Relaxed structures: Pm-3m Ni3Ge(110) on Fm-3m Cu(110)

1 cell of Ni3Ge(110) on 2 of Cu(110), with [001] along [001]; the film is strained by +1.3% and +1.3% in the plane and −0.7% along its normal. The learned potential PET-MAD placed the film on the substrate, for up to three pairs of terminations. DFT then relaxed up to 6 Å on each side of the interface, with the rest of the substrate held and the rest of the film rigid, and the same atoms of each slab alone.

The interface (20 Cu, 5 Ge and 15 Ni atoms), relaxed in r2SCAN+rVV10:
40
Lattice="0 3.5694 0 -5.0479 0 0 0 0 38.4" pbc="T T F"
Cu -3.782 1.783 7.538
Cu -1.258 1.783 7.538
Cu -5.044 3.568 8.673
Cu -2.52 3.568 8.673
Cu -3.781 1.785 9.97
Cu -1.257 1.785 9.97
Cu -5.046 0 11.205
Cu -2.523 0 11.205
Cu -3.786 1.785 12.444
Cu -1.262 1.785 12.444
Cu -2.527 3.568 13.703
Cu -0.003 3.568 13.707
Cu -3.79 1.783 14.959
Cu -1.268 1.783 14.959
Cu -2.53 3.567 16.208
Cu -0.006 3.567 16.217
Cu -3.795 1.781 17.484
Cu -1.269 1.781 17.484
Cu -2.533 3.565 18.685
Cu -0.009 3.565 18.722
Ni -3.805 1.779 19.972
Ni -1.263 1.779 19.972
Ge -2.535 3.564 21.17
Ni -0.011 3.563 21.192
Ni -3.793 1.778 22.423
Ni -1.277 1.778 22.423
Ni -2.535 3.563 23.65
Ge -0.011 3.563 23.64
Ni -3.799 1.778 24.884
Ni -1.272 1.778 24.885
Ge -2.535 3.562 26.109
Ni -0.011 3.562 26.109
Ni -3.798 1.778 27.345
Ni -1.272 1.778 27.347
Ni -2.535 3.564 28.539
Ge -0.011 3.562 28.549
Ni -3.782 1.779 29.848
Ni -1.293 1.779 29.849
Ge -2.539 3.564 30.941
Ni -0.014 3.564 30.909

The strained slab of Pm-3m Ni3Ge(110) alone (5 Ge and 15 Ni atoms), relaxed in r2SCAN+rVV10:
20
Lattice="0 3.5694 0 -5.0479 0 0 0 0 24" pbc="T T F"
Ni -3.807 1.775 6.587
Ni -1.251 1.773 6.585
Ge -2.531 3.558 7.561
Ni -0.009 3.558 7.699
Ni -3.794 1.773 8.936
Ni -1.279 1.772 8.935
Ni -2.536 3.557 10.104
Ge -0.011 3.556 10.131
Ni -3.794 1.772 11.364
Ni -1.28 1.772 11.365
Ge -2.535 3.555 12.582
Ni -0.011 3.555 12.582
Ni -3.799 1.772 13.818
Ni -1.272 1.771 13.821
Ni -2.536 3.557 15.013
Ge -0.011 3.555 15.023
Ni -3.783 1.772 16.321
Ni -1.294 1.772 16.323
Ge -2.539 3.558 17.415
Ni -0.014 3.557 17.382

The interface (20 Cu, 5 Ge and 15 Ni atoms), relaxed in r2SCAN+rVV10:
40
Lattice="0 3.5694 0 -5.0479 0 0 0 0 38.4" pbc="T T F"
Cu -3.782 1.783 7.535
Cu -1.258 1.783 7.535
Cu -5.044 3.568 8.67
Cu -2.52 3.568 8.67
Cu -3.781 1.785 9.967
Cu -1.257 1.785 9.967
Cu -5.046 0 11.202
Cu -2.523 0 11.202
Cu -3.786 1.785 12.441
Cu -1.262 1.785 12.441
Cu -5.044 3.569 13.703
Cu -2.527 3.569 13.703
Cu -1.26 1.784 14.942
Cu -3.783 1.784 14.951
Cu -2.509 3.568 16.213
Cu -0.002 3.568 16.213
Cu -3.776 1.783 17.443
Cu -1.252 1.783 17.482
Cu -5.007 3.567 18.715
Cu -2.544 3.567 18.715
Ni -3.775 1.782 19.987
Ge -1.251 1.782 20.073
Ni -5.038 3.567 21.221
Ni -2.511 3.567 21.221
Ge -3.774 1.782 22.469
Ni -1.25 1.782 22.483
Ni -5.037 3.566 23.694
Ni -2.511 3.566 23.694
Ni -3.774 1.781 24.919
Ge -1.25 1.781 24.947
Ni -5.036 3.566 26.16
Ni -2.512 3.566 26.16
Ge -3.773 1.781 27.384
Ni -1.249 1.782 27.411
Ni -5.04 3.567 28.584
Ni -2.509 3.567 28.583
Ni -3.773 1.782 29.824
Ge -1.247 1.783 29.952
Ni -5.019 3.567 30.934
Ni -2.523 3.568 30.932

The strained slab of Pm-3m Ni3Ge(110) alone (5 Ge and 15 Ni atoms), relaxed in r2SCAN+rVV10:
20
Lattice="0 3.5694 0 -5.0479 0 0 0 0 24" pbc="T T F"
Ni -3.774 1.777 6.59
Ge -1.251 1.776 6.582
Ni -2.499 3.561 7.668
Ni -0.002 3.561 7.667
Ge -3.773 1.776 8.953
Ni -1.249 1.776 8.981
Ni -5.032 3.561 10.171
Ni -2.513 3.561 10.171
Ni -3.772 1.776 11.405
Ge -1.248 1.776 11.431
Ni -5.034 3.561 12.64
Ni -2.51 3.561 12.64
Ge -3.772 1.776 13.864
Ni -1.247 1.776 13.891
Ni -5.039 3.562 15.064
Ni -2.507 3.561 15.062
Ni -3.772 1.776 16.303
Ge -1.245 1.777 16.432
Ni -5.018 3.561 17.414
Ni -2.521 3.563 17.411
